Relaxed point defects in Dy2O3 (P-3m1)

Each is one defect in a periodic cell, named by the atoms that it adds and removes. Nearby atoms may have rearranged, and its site needn't be the most stable one. Unless it was free, the lattice is the bulk crystal's, which may come from another functional.

One O vacancy (Dy28O41, charge +2), relaxed in HSE06:
69
Lattice="1.8281 -9.4989 0 -7.3122 -6.3326 -5.8077 9.1403 -3.1663 -5.8077" pbc="T T T"
O 1.808 -11.561 -10.523
O 1.891 -18.04 -10.356
Dy 3.67 -16.838 -10.364
Dy 3.829 -10.708 -10.366
Dy 1.709 -13.821 -10.252
O 3.619 -14.81 -9.674
O -0.086 -14.834 -9.514
O 0.138 -10.594 -8.114
O 3.53 -10.59 -8.103
O 1.853 -7.556 -8.123
O -1.632 -7.544 -8.057
O 5.298 -7.478 -8.07
O 1.851 -13.657 -7.973
O 5.38 -13.794 -7.846
O -1.678 -13.682 -7.772
O 7.185 -10.503 -7.832
Dy 3.606 -14.943 -7.417
Dy 0.098 -14.921 -7.316
Dy 5.388 -11.646 -7.309
Dy -1.75 -11.546 -7.324
Dy 0.079 -8.551 -7.279
Dy 7.253 -8.385 -7.288
Dy 3.622 -8.536 -7.244
Dy -3.558 -8.419 -7.193
Dy 5.37 -5.39 -7.192
Dy 1.827 -11.651 -7.149
Dy -3.47 -14.648 -7.049
O 9.128 -13.634 -6.977
O -3.181 -6.454 -5.886
O 0.156 -6.507 -5.944
O 3.502 -6.545 -5.924
O -3.282 -12.367 -5.784
O -5.136 -9.683 -5.828
O -1.54 -9.499 -5.841
O 1.83 -9.497 -5.811
O 5.199 -9.495 -5.781
O 8.797 -9.308 -5.797
O 6.942 -6.627 -5.839
O 3.504 -12.486 -5.68
O 6.841 -12.543 -5.74
O 0.157 -12.448 -5.7
O -5.468 -5.362 -4.651
Dy 7.131 -4.346 -4.577
Dy 1.833 -7.343 -4.475
Dy -1.712 -13.604 -4.432
Dy 7.219 -10.576 -4.433
Dy 0.037 -10.459 -4.378
Dy -3.593 -10.609 -4.337
Dy 3.582 -10.444 -4.34
Dy 5.411 -7.448 -4.301
Dy -1.729 -7.35 -4.314
Dy 3.563 -4.075 -4.31
Dy 0.053 -4.052 -4.208
O 5.339 -5.312 -3.853
O -3.526 -8.492 -3.79
O -1.721 -5.201 -3.779
O 1.809 -5.337 -3.652
O -1.64 -11.517 -3.554
O 5.294 -11.452 -3.569
O 1.806 -11.44 -3.502
O 0.13 -8.403 -3.523
O 3.523 -8.399 -3.511
O 3.746 -4.162 -2.111
O 0.04 -4.183 -1.951
Dy 1.95 -5.172 -1.373
Dy -0.168 -8.287 -1.258
Dy -0.008 -2.156 -1.261
O 1.771 -0.954 -1.281
O 1.853 -7.432 -1.103

One O vacancy (Dy28O41), relaxed in HSE06:
69
Lattice="1.8281 -9.4989 0 -7.3122 -6.3326 -5.8077 9.1403 -3.1663 -5.8077" pbc="T T T"
Dy 1.827 -13.703 -10.165
Dy 3.654 -16.84 -10.131
Dy -0.035 -10.559 -10.131
Dy 3.685 -10.572 -10.132
O 0.011 -14.774 -9.554
O 1.82 -11.582 -9.559
O 0.017 -8.444 -9.55
O 3.636 -8.448 -9.559
O 3.658 -14.743 -9.549
O -1.808 -13.708 -7.869
O 1.832 -13.702 -7.865
O 5.501 -13.723 -7.867
O 7.298 -10.543 -7.88
O -1.829 -7.388 -7.865
O 5.474 -7.387 -7.873
O 3.665 -10.557 -7.84
O -0.013 -10.546 -7.84
O 1.826 -7.365 -7.839
Dy 0.013 -14.769 -7.264
Dy 3.665 -14.748 -7.255
Dy -1.84 -11.6 -7.252
Dy 1.821 -11.598 -7.258
Dy -3.664 -8.441 -7.268
Dy -0.001 -8.432 -7.256
Dy 3.652 -8.437 -7.26
Dy 7.3 -8.443 -7.261
Dy 5.495 -5.277 -7.264
Dy 5.493 -11.617 -7.25
O 0 -12.667 -5.81
O 3.679 -12.687 -5.813
O 7.303 -12.655 -5.811
O -3.647 -12.636 -5.806
O -5.484 -9.51 -5.816
O -1.853 -9.502 -5.813
O 1.834 -9.495 -5.809
O 5.505 -9.494 -5.807
O 9.135 -9.479 -5.806
O 7.296 -6.36 -5.814
O -3.641 -6.338 -5.808
O -0.014 -6.313 -5.81
O 3.671 -6.324 -5.809
Dy -1.836 -13.724 -4.357
Dy -3.64 -10.552 -4.36
Dy 0.008 -10.561 -4.361
Dy 3.662 -10.556 -4.363
Dy 7.322 -10.551 -4.353
Dy -1.837 -7.379 -4.371
Dy 1.835 -7.396 -4.361
Dy 5.497 -7.386 -4.367
Dy -0.006 -4.244 -4.367
Dy 3.645 -4.223 -4.357
O -1.814 -11.612 -3.753
O 1.837 -11.627 -3.781
O 5.488 -11.605 -3.754
O -0.008 -8.44 -3.782
O 3.671 -8.443 -3.776
O -1.839 -5.273 -3.757
O 1.827 -5.292 -3.756
O -3.643 -8.452 -3.742
O 5.468 -5.281 -3.745
O 0.022 -10.549 -2.064
O 3.642 -10.546 -2.069
O 1.834 -7.412 -2.061
O -0.001 -4.249 -2.073
O 3.644 -4.218 -2.065
Dy -0.03 -8.425 -1.49
Dy 3.692 -8.429 -1.488
Dy 1.829 -5.291 -1.455
Dy 0.007 -2.152 -1.489

One interstitial O atom (Dy28O43, charge +2), loosely relaxed in r2SCAN:
71
Lattice="1.8281 -9.4989 0 -7.3122 -6.3326 -5.8077 9.1403 -3.1663 -5.8077" pbc="T T T"
Dy 3.508 -16.681 -10.187
Dy 1.801 -13.711 -10.177
Dy 3.802 -10.867 -10.09
Dy -0.068 -10.534 -10.09
O 3.348 -8.655 -9.919
O 1.808 -11.598 -9.592
O 0.036 -14.784 -9.536
O 3.666 -14.676 -9.538
O 0.007 -8.413 -9.541
O 5.302 -7.517 -8.047
O -1.715 -13.657 -7.884
O 0.027 -10.534 -7.856
O 3.71 -10.53 -7.877
O 7.301 -10.505 -7.882
O 1.939 -7.392 -7.932
O 5.532 -13.752 -7.835
O 1.867 -13.695 -7.848
O -1.796 -7.392 -7.841
Dy 0.067 -14.777 -7.254
Dy 1.855 -11.592 -7.254
Dy 0.056 -8.417 -7.257
Dy 7.235 -8.419 -7.306
Dy 5.483 -5.361 -7.275
Dy 3.697 -14.773 -7.238
Dy 5.536 -11.636 -7.205
Dy -1.807 -11.545 -7.234
Dy -3.642 -8.405 -7.244
Dy 3.639 -8.473 -6.997
O 7.215 -6.417 -5.859
O 0.006 -12.664 -5.779
O 10.663 -12.703 -5.803
O -3.595 -12.622 -5.78
O 3.686 -12.628 -5.79
O 7.287 -12.589 -5.771
O -5.477 -9.476 -5.791
O -1.773 -9.537 -5.796
O 1.842 -9.506 -5.802
O 5.51 -9.463 -5.808
O 9.177 -9.478 -5.772
O 0.094 -6.356 -5.817
O 3.703 -6.359 -5.82
O -3.547 -6.347 -5.772
O -6.219 -5.997 -5.528
Dy -1.765 -13.731 -4.479
Dy -3.547 -10.625 -4.357
Dy 0.02 -10.547 -4.354
Dy -1.795 -7.374 -4.392
Dy 5.56 -7.354 -4.378
Dy 0.022 -4.215 -4.372
Dy 3.652 -10.575 -4.328
Dy 7.3 -10.549 -4.349
Dy 1.821 -7.355 -4.34
Dy 3.658 -4.185 -4.346
O 3.696 -8.418 -3.848
O -1.799 -5.257 -3.78
O -1.747 -11.66 -3.725
O 1.834 -11.618 -3.724
O 5.474 -11.577 -3.709
O -3.511 -8.547 -3.701
O 0.019 -8.436 -3.741
O 1.849 -5.266 -3.738
O 5.461 -5.253 -3.735
O -0.007 -4.243 -2.05
O 0.01 -10.533 -1.968
O 3.626 -10.491 -2.017
O 1.857 -7.393 -2.017
O 3.66 -4.184 -2.039
Dy 3.795 -8.328 -1.64
Dy -0.063 -8.383 -1.501
Dy 1.847 -5.249 -1.454
Dy 0 -2.162 -1.483

One interstitial O atom (Dy28O43, charge +1, atomic moments summing to 0.9 μB), loosely relaxed in r2SCAN:
71
Lattice="1.8281 -9.4989 0 -7.3122 -6.3326 -5.8077 9.1403 -3.1663 -5.8077" pbc="T T T"
Dy 1.822 -13.668 -10.177
Dy 3.627 -16.781 -10.065
Dy -0.085 -10.552 -10.072
Dy 3.714 -10.581 -10.113
O 1.808 -11.547 -9.563
O 3.602 -8.446 -9.565
O 0.029 -14.761 -9.547
O 3.654 -14.688 -9.519
O -0.052 -8.396 -9.453
O -1.785 -13.7 -7.887
O 1.832 -13.674 -7.852
O 5.519 -13.723 -7.852
O 7.291 -10.535 -7.893
O 5.462 -7.387 -7.876
O 3.669 -10.552 -7.82
O -0.033 -10.54 -7.817
O -1.855 -7.366 -7.837
O 1.816 -7.341 -7.808
Dy 0.021 -14.746 -7.251
Dy -3.652 -8.476 -7.252
Dy 7.287 -8.444 -7.256
Dy 3.669 -14.717 -7.23
Dy -1.854 -11.61 -7.227
Dy 1.814 -11.576 -7.248
Dy 5.501 -11.62 -7.232
Dy -0.02 -8.42 -7.202
Dy 3.643 -8.427 -7.248
Dy 5.514 -5.277 -7.25
O -6.741 -6.685 -6.104
O -0.027 -12.672 -5.807
O 3.691 -12.688 -5.813
O 7.318 -12.652 -5.817
O -3.652 -12.638 -5.798
O -5.48 -9.52 -5.824
O -1.862 -9.499 -5.81
O 1.829 -9.499 -5.808
O 5.519 -9.498 -5.806
O 9.138 -9.478 -5.792
O 7.308 -6.359 -5.819
O -3.66 -6.346 -5.799
O -0.035 -6.31 -5.804
O 3.685 -6.327 -5.809
O 10.399 -12.313 -5.513
Dy -1.857 -13.72 -4.367
Dy -3.629 -10.554 -4.359
Dy 0.013 -10.571 -4.369
Dy 3.678 -10.578 -4.415
Dy 7.309 -10.521 -4.364
Dy -1.844 -7.378 -4.384
Dy 1.843 -7.421 -4.369
Dy 5.512 -7.388 -4.389
Dy -0.011 -4.281 -4.385
Dy 3.636 -4.252 -4.366
O 1.841 -11.656 -3.809
O 5.512 -11.632 -3.779
O 3.69 -8.457 -3.799
O -0.011 -8.445 -3.796
O -1.862 -5.275 -3.764
O 1.826 -5.324 -3.764
O -1.804 -11.61 -3.741
O -3.634 -8.463 -3.723
O 5.442 -5.297 -3.729
O 3.709 -10.602 -2.163
O 0.056 -10.552 -2.051
O 1.849 -7.451 -2.053
O 0.003 -4.309 -2.097
O 3.629 -4.237 -2.069
Dy 0.03 -2.217 -1.551
Dy -0.058 -8.417 -1.504
Dy 3.743 -8.446 -1.544
Dy 1.834 -5.329 -1.44

One interstitial O atom (Dy54O82, charge -2), relaxed in r2SCAN:
136
Lattice="10.9683 0 -5.8077 -5.4842 9.4989 -5.8077 5.4842 9.4989 5.8077" pbc="T T T"
O 5.484 9.498 -8.711
O 3.504 8.336 -7.766
O 7.481 8.364 -7.767
O 5.468 11.793 -7.76
Dy 5.498 7.505 -7.379
Dy 3.749 10.484 -7.376
Dy 7.207 10.507 -7.376
Dy 7.342 4.245 -7.254
Dy 0.006 10.517 -7.254
Dy 9.105 13.734 -7.254
Dy 1.74 7.311 -7.239
Dy 9.251 7.35 -7.239
Dy 5.462 13.835 -7.239
O 10.969 0.005 -5.805
O 9.099 3.219 -5.842
O 3.612 6.26 -5.761
O 7.354 6.28 -5.772
O -1.761 9.507 -5.841
O 1.762 9.489 -5.772
O 5.485 9.494 -5.811
O 9.225 9.495 -5.762
O 3.614 12.74 -5.761
O 7.34 12.727 -5.771
O 9.113 15.769 -5.843
Dy 7.203 2.148 -4.376
Dy 1.837 5.273 -4.355
Dy 5.462 5.302 -4.391
Dy 9.112 5.252 -4.36
Dy 3.641 8.441 -4.412
Dy 7.321 8.429 -4.412
Dy -0.006 8.48 -4.36
Dy 10.968 8.451 -4.354
Dy 1.863 11.615 -4.391
Dy 5.492 11.624 -4.412
Dy 9.129 11.577 -4.391
Dy -1.74 11.686 -4.375
Dy 10.992 14.661 -4.375
Dy 3.65 14.77 -4.355
Dy 7.348 14.763 -4.36
Dy 10.956 1.993 -4.236
Dy -3.747 8.513 -4.239
Dy 9.247 17.989 -4.238
O 10.984 16.703 -3.855
O 8.973 1.134 -3.848
O 10.955 4.212 -3.773
O -1.827 7.403 -3.775
O 1.82 7.387 -3.767
O 5.479 7.399 -3.786
O 9.146 7.38 -3.767
O 7.305 10.542 -3.787
O 3.671 10.552 -3.788
O -3.503 10.66 -3.849
O 5.489 13.727 -3.768
O 7.325 16.879 -3.775
O 5.44 1.03 -3.746
O 0.01 4.206 -3.741
O 3.654 4.201 -3.742
O 7.275 4.225 -3.738
O 12.806 7.403 -3.74
O 0.023 10.584 -3.738
O 10.987 10.561 -3.742
O 1.812 13.732 -3.742
O 9.156 13.686 -3.738
O 12.841 13.694 -3.746
O -1.828 13.771 -3.745
O 3.638 16.886 -3.74
O -1.79 5.272 -2.069
O 1.832 5.296 -2.065
O 5.476 5.292 -2.066
O 9.096 5.302 -2.061
O 12.782 5.312 -2.069
O 7.3 8.445 -2.094
O 10.951 8.437 -2.064
O 0.045 8.469 -2.06
O 3.665 8.453 -2.095
O 1.847 11.609 -2.066
O 5.489 11.597 -2.095
O 9.131 11.594 -2.066
O 7.313 14.724 -2.061
O 3.672 14.763 -2.065
O 5.461 17.911 -2.068
O 3.664 2.11 -2.041
O 7.311 2.094 -2.032
O -1.841 11.618 -2.032
O 12.793 11.616 -2.04
O -0.003 14.77 -2.039
O 10.984 14.785 -2.033
Dy 3.649 4.224 -1.452
Dy 1.86 7.399 -1.457
Dy 5.481 7.391 -1.468
Dy 9.115 7.409 -1.457
Dy 7.311 10.548 -1.468
Dy 10.969 10.547 -1.452
Dy 3.662 10.555 -1.468
Dy 1.835 13.725 -1.452
Dy 5.48 13.687 -1.457
Dy 1.844 1.056 -1.396
Dy 0.023 4.195 -1.416
Dy 7.295 4.199 -1.445
Dy 12.809 7.42 -1.416
Dy -0.009 10.579 -1.445
Dy 14.617 10.568 -1.396
Dy 9.169 13.717 -1.446
Dy -0.007 16.872 -1.396
Dy 3.621 16.879 -1.416
O 1.874 3.237 -0.046
O 5.495 3.207 0
O 0.042 6.342 0.001
O 3.67 6.374 -0.009
O 7.282 6.365 0.011
O 10.937 6.363 0.001
O 1.872 9.507 0.01
O 5.484 9.498 0
O 9.097 9.489 -0.009
O 12.713 9.502 -0.045
O 0.031 12.635 0
O 3.687 12.632 -0.009
O 7.299 12.623 0.01
O 10.928 12.654 -0.001
O 1.87 15.755 -0.046
O 5.474 15.789 0
Dy 1.802 5.281 1.447
Dy 10.977 8.418 1.446
Dy 3.674 14.796 1.446
Dy 5.49 5.311 1.458
Dy 3.658 8.448 1.468
Dy 7.307 8.441 1.468
Dy 1.855 11.587 1.458
Dy 5.489 11.606 1.467
Dy 9.108 11.597 1.457
O 5.48 7.4 2.095
O 7.304 10.543 2.094
O 3.67 10.551 2.095
O 7.298 8.444 3.787
O 3.664 8.455 3.787
O 5.491 11.598 3.785

One interstitial O atom (Dy54O82), loosely relaxed in r2SCAN:
136
Lattice="10.9683 0 -5.8077 -5.4842 9.4989 -5.8077 5.4842 9.4989 5.8077" pbc="T T T"
O 5.471 7.437 -9.568
O 7.258 10.546 -9.568
O 3.587 10.604 -9.44
O 3.629 8.448 -7.807
O 7.335 8.433 -7.841
O 5.478 11.647 -7.806
Dy 7.303 4.246 -7.255
Dy 9.134 13.701 -7.255
Dy 1.804 7.369 -7.229
Dy 5.486 7.409 -7.247
Dy 9.162 7.373 -7.242
Dy 7.3 10.548 -7.247
Dy -0.001 10.551 -7.247
Dy 3.629 10.585 -7.203
Dy 5.491 13.773 -7.229
O 5.477 3.187 -5.802
O 9.121 3.202 -5.785
O 3.659 6.33 -5.801
O 7.314 6.337 -5.8
O -1.815 9.499 -5.81
O 1.808 9.505 -5.791
O 5.495 9.501 -5.803
O 9.145 9.505 -5.804
O 3.652 12.674 -5.794
O 7.332 12.669 -5.798
O 10.965 12.651 -5.808
O 5.511 15.821 -5.824
O 9.146 15.812 -5.807
O 10.399 0.341 -5.491
Dy 1.817 5.268 -4.36
Dy 5.473 5.292 -4.355
Dy 9.126 5.295 -4.355
Dy 3.655 8.436 -4.361
Dy 10.982 8.446 -4.357
Dy 0.009 8.451 -4.362
Dy 7.319 8.45 -4.357
Dy -1.863 11.601 -4.368
Dy 1.813 11.602 -4.357
Dy 5.487 11.602 -4.36
Dy 9.143 11.615 -4.355
Dy 3.664 14.752 -4.373
Dy 7.322 14.761 -4.359
Dy 10.963 14.809 -4.37
Dy 7.296 2.139 -4.334
Dy 10.927 2.195 -4.253
Dy -3.598 8.416 -4.326
Dy 9.063 17.954 -4.253
O 5.488 1.055 -3.757
O 3.649 4.234 -3.758
O 1.827 7.383 -3.761
O 5.489 7.4 -3.75
O 3.652 10.55 -3.763
O -0.022 10.557 -3.752
O -1.85 13.707 -3.758
O 1.837 13.707 -3.764
O 5.498 13.707 -3.76
O 12.786 13.735 -3.758
O 3.69 16.857 -3.798
O -0.001 4.189 -3.747
O 7.299 4.244 -3.734
O 10.964 4.295 -3.716
O -1.794 7.359 -3.745
O 9.145 7.402 -3.749
O 12.819 7.404 -3.744
O 7.316 10.557 -3.748
O 10.964 10.551 -3.749
O 9.157 13.725 -3.745
O 7.271 16.857 -3.721
O 3.697 2.14 -2.087
O 1.81 5.273 -2.063
O 12.817 5.29 -2.05
O 0.004 8.447 -2.059
O 3.651 8.441 -2.06
O 10.989 8.44 -2.056
O -1.852 11.593 -2.064
O 1.822 11.595 -2.059
O 5.478 11.598 -2.058
O 12.762 11.638 -2.063
O 0.003 14.703 -2.093
O 3.668 14.754 -2.074
O 10.969 14.808 -2.061
O 5.479 17.942 -2.052
O 7.277 2.14 -2.01
O -1.818 5.263 -2.05
O 5.469 5.29 -2.048
O 9.13 5.291 -2.044
O 7.316 8.448 -2.045
O 9.14 11.614 -2.047
O 7.318 14.764 -2.05
Dy 1.904 1.044 -1.555
Dy 0.04 16.802 -1.555
Dy 1.824 7.383 -1.453
Dy 9.154 7.396 -1.451
Dy 3.648 10.547 -1.451
Dy -0.015 10.552 -1.451
Dy 14.565 10.582 -1.482
Dy 1.841 13.702 -1.453
Dy 5.494 13.705 -1.453
Dy 3.672 16.858 -1.474
Dy 0.005 4.189 -1.438
Dy 3.645 4.237 -1.449
Dy 7.303 4.246 -1.435
Dy 5.481 7.395 -1.448
Dy 12.831 7.397 -1.44
Dy 10.958 10.547 -1.446
Dy 7.313 10.561 -1.446
Dy 9.15 13.729 -1.448
O 0.568 18.657 -0.317
O 1.821 3.185 0
O 5.456 3.177 0.016
O 0.002 6.346 0
O 3.635 6.329 -0.01
O 7.315 6.324 -0.014
O 1.822 9.493 -0.004
O 5.473 9.497 -0.005
O 9.159 9.493 -0.017
O 12.782 9.498 0.002
O 3.654 12.661 -0.008
O 7.308 12.667 -0.007
O 1.846 15.796 -0.023
O 5.49 15.811 -0.006
Dy 5.476 5.225 1.421
Dy 1.833 5.297 1.447
Dy 3.667 8.45 1.439
Dy 7.339 8.412 1.395
Dy 10.969 8.446 1.439
Dy 1.805 11.625 1.434
Dy 5.482 11.589 1.439
Dy 9.163 11.629 1.421
Dy 3.664 14.752 1.447
O 5.49 7.351 1.998
O 7.338 10.549 1.998
O 3.632 10.565 2.033
O 7.38 8.393 3.632
O 3.709 8.452 3.76
O 5.497 11.56 3.76

One interstitial Dy atom (Dy29O42, charge +1, atomic moments summing to 2 μB), loosely relaxed in r2SCAN:
71
Lattice="1.8281 -9.4989 0 -7.3122 -6.3326 -5.8077 9.1403 -3.1663 -5.8077" pbc="T T T"
Dy 1.626 -13.881 -10.453
O 1.901 -11.571 -10.437
Dy 0.063 -10.409 -10.265
Dy 3.603 -16.814 -10.128
O 3.662 -14.697 -9.606
O 3.621 -8.39 -9.563
O -0.07 -14.811 -9.516
O -0.037 -8.374 -9.448
Dy 3.673 -12.418 -9.224
O -1.764 -13.592 -7.986
O 1.897 -13.468 -8.034
O 5.426 -13.479 -8.012
O 0.258 -10.565 -8.024
O 7.143 -10.597 -8.005
O 3.664 -10.648 -7.872
O 5.391 -7.366 -7.873
O 1.838 -7.358 -7.797
O -1.835 -7.38 -7.671
Dy -1.623 -11.538 -7.388
Dy 0.035 -14.672 -7.262
Dy 3.635 -8.517 -7.31
Dy 7.201 -8.464 -7.317
Dy 5.372 -5.24 -7.281
Dy 3.654 -14.764 -7.218
Dy 0.03 -8.471 -7.228
Dy -3.658 -8.494 -7.133
Dy 1.83 -11.546 -6.897
Dy 5.524 -11.522 -6.915
O -3.593 -12.66 -5.86
O -5.45 -9.832 -5.936
O -1.56 -9.713 -5.89
O 7.171 -6.551 -5.909
O -3.57 -5.903 -5.879
O 0.08 -12.606 -5.795
O 10.788 -12.249 -5.788
O 8.975 -9.551 -5.816
O 5.41 -9.489 -5.785
O 0.049 -6.157 -5.819
O 3.638 -6.142 -5.832
O 3.657 -12.59 -5.709
O 7.239 -12.51 -5.717
O 1.859 -9.494 -5.743
Dy -5.516 -6.939 -5.022
Dy -3.446 -10.701 -4.691
O -3.701 -8.381 -4.637
Dy -1.818 -13.682 -4.37
Dy -1.839 -7.295 -4.44
Dy 1.813 -7.313 -4.387
Dy 5.494 -7.319 -4.432
Dy 0.021 -10.492 -4.252
Dy 0.009 -4.195 -4.295
Dy 3.688 -4.176 -4.313
Dy 7.28 -10.564 -4.226
Dy 3.638 -10.475 -4.202
O 5.579 -5.181 -3.858
O -0.025 -8.37 -3.793
O 3.651 -8.365 -3.765
O 1.857 -5.202 -3.752
O -1.757 -11.59 -3.692
O -1.835 -5.235 -3.749
O 1.854 -11.568 -3.639
O 5.412 -11.551 -3.619
O 1.786 -7.321 -2.145
O -0.055 -4.262 -2.032
O 3.775 -4.228 -2.048
O -0.031 -10.513 -1.89
O 3.612 -10.461 -1.661
Dy -0.029 -8.335 -1.455
Dy 3.701 -8.188 -1.516
Dy 1.862 -5.23 -1.507
Dy -0.084 -2.205 -1.328

One interstitial Dy atom (Dy29O42, charge -1), loosely relaxed in r2SCAN:
71
Lattice="1.8281 -9.4989 0 -7.3122 -6.3326 -5.8077 9.1403 -3.1663 -5.8077" pbc="T T T"
Dy 3.656 -16.718 -10.354
Dy 3.807 -10.638 -10.346
Dy 1.812 -13.667 -10.15
O 0.001 -14.78 -9.562
O 3.654 -14.711 -9.556
O 1.834 -11.581 -9.618
O 0.015 -8.458 -9.622
O 3.649 -8.456 -9.614
Dy 1.829 -9.5 -8.709
O 1.831 -13.779 -7.869
O 5.485 -13.716 -7.862
O -1.878 -7.359 -7.893
O 5.552 -7.346 -7.873
O -1.851 -13.728 -7.847
O 7.322 -10.562 -7.834
O 0.008 -10.546 -7.811
O 3.643 -10.543 -7.801
O 1.824 -7.413 -7.816
Dy -0.021 -14.77 -7.262
Dy 3.672 -14.828 -7.275
Dy -1.811 -11.589 -7.258
Dy -3.652 -8.466 -7.286
Dy 5.473 -5.258 -7.274
Dy 5.444 -11.598 -7.25
Dy 7.34 -8.446 -7.226
Dy 1.829 -11.776 -7.064
Dy -0.144 -8.362 -7.082
Dy 3.805 -8.354 -7.111
O -5.435 -9.518 -5.854
O -0.004 -12.726 -5.786
O 3.684 -12.699 -5.777
O 7.289 -12.695 -5.829
O -3.653 -12.605 -5.828
O -1.878 -9.5 -5.804
O 1.816 -9.493 -5.785
O 5.506 -9.469 -5.786
O 9.115 -9.465 -5.839
O -3.6 -6.331 -5.812
O -0.044 -6.314 -5.764
O 3.672 -6.319 -5.801
O 7.292 -6.349 -5.816
Dy 7.16 -4.313 -4.506
Dy -1.845 -13.743 -4.358
Dy -3.633 -10.56 -4.355
Dy 0.008 -10.555 -4.358
Dy 3.666 -10.551 -4.367
Dy 7.354 -10.566 -4.366
Dy 1.829 -7.393 -4.353
Dy -0.019 -4.251 -4.361
Dy 3.628 -4.219 -4.39
Dy -1.829 -7.366 -4.33
Dy 5.497 -7.409 -4.342
O -1.804 -11.603 -3.768
O 1.834 -11.61 -3.774
O 5.476 -11.602 -3.781
O 0.003 -8.446 -3.755
O 1.815 -5.298 -3.751
O -3.602 -8.473 -3.723
O 3.645 -8.449 -3.75
O -1.818 -5.288 -3.705
O 5.415 -5.321 -3.743
O 3.655 -10.551 -2.051
O 0.011 -10.549 -2.057
O 0.014 -4.199 -2.056
O 3.648 -4.211 -2.103
O 1.823 -7.385 -2.036
Dy 0 -2.105 -1.455
Dy -0.007 -8.445 -1.439
Dy 3.647 -8.441 -1.449
Dy 1.848 -5.246 -1.446
O 1.841 -9.499 -0.025

One interstitial Dy atom (Dy29O42, atomic moments summing to 1 μB), loosely relaxed in r2SCAN:
71
Lattice="1.8281 -9.4989 0 -7.3122 -6.3326 -5.8077 9.1403 -3.1663 -5.8077" pbc="T T T"
Dy 1.621 -13.872 -10.433
O 1.885 -11.574 -10.445
Dy 0.066 -10.402 -10.269
Dy 3.618 -16.809 -10.125
O 3.664 -14.682 -9.622
O -0.088 -14.821 -9.528
O 3.618 -8.41 -9.544
O -0.026 -8.368 -9.448
Dy 3.669 -12.403 -9.196
O 1.86 -13.452 -8.059
O -1.775 -13.588 -7.99
O 5.464 -13.467 -8.036
O 0.257 -10.555 -8.021
O 7.145 -10.591 -8.003
O 5.392 -7.368 -7.873
O 3.669 -10.639 -7.849
O 1.841 -7.346 -7.79
O -1.834 -7.39 -7.683
Dy -1.618 -11.54 -7.382
Dy 0.036 -14.673 -7.261
Dy 3.633 -8.507 -7.299
Dy 7.203 -8.464 -7.313
Dy 5.367 -5.24 -7.29
Dy 3.65 -14.72 -7.239
Dy 0.034 -8.463 -7.232
Dy -3.656 -8.494 -7.132
Dy 1.831 -11.55 -6.911
Dy 5.524 -11.528 -6.918
O -5.457 -9.822 -5.947
O -1.547 -9.715 -5.895
O 7.168 -6.556 -5.912
O -3.534 -5.917 -5.88
O -3.596 -12.668 -5.85
O 0.071 -12.616 -5.794
O 10.76 -12.246 -5.797
O 5.412 -9.488 -5.786
O 8.97 -9.55 -5.815
O 0.032 -6.166 -5.801
O 3.656 -6.164 -5.811
O 3.654 -12.606 -5.697
O 7.252 -12.516 -5.717
O 1.856 -9.489 -5.742
Dy -5.509 -6.958 -5.026
Dy -3.448 -10.686 -4.67
O -3.684 -8.392 -4.652
Dy -1.832 -13.695 -4.372
Dy -1.836 -7.286 -4.449
Dy 1.815 -7.304 -4.4
Dy 5.481 -7.315 -4.43
Dy 0.025 -10.492 -4.26
Dy 0.005 -4.192 -4.3
Dy 3.688 -4.179 -4.315
Dy 7.284 -10.565 -4.229
Dy 3.638 -10.479 -4.2
O 5.58 -5.178 -3.852
O -0.021 -8.374 -3.792
O 3.645 -8.376 -3.763
O -1.746 -11.603 -3.706
O -1.837 -5.23 -3.741
O 1.855 -5.2 -3.748
O 1.852 -11.568 -3.632
O 5.416 -11.557 -3.622
O 1.787 -7.317 -2.151
O -0.054 -4.262 -2.033
O 3.775 -4.231 -2.043
O -0.035 -10.519 -1.896
O 3.614 -10.469 -1.667
Dy -0.027 -8.34 -1.456
Dy 3.697 -8.197 -1.495
Dy 1.86 -5.229 -1.502
Dy -0.085 -2.208 -1.319
